Relaxed crystal structures

CoBeP (Pnma), relaxed in r2SCAN:
{"group": "Pnma", "cell": {"a": 5.491, "b": 3.191, "c": 6.737}, "sites": [["Co", "4c", 0.1267, 0.25, 0.2365], ["Be", "4c", 0.1106, 0.25, 0.5827], ["P", "4c", 0.6768, 0.25, 0.5973]]}

CoAlSi (Pnma), relaxed in r2SCAN:
{"group": "Pnma", "cell": {"a": 5.568, "b": 3.451, "c": 7.478}, "sites": [["Co", "4c", 0.1254, 0.25, 0.2445], ["Al", "4c", 0.1263, 0.25, 0.5881], ["Si", "4c", 0.626, 0.25, 0.5892]]}
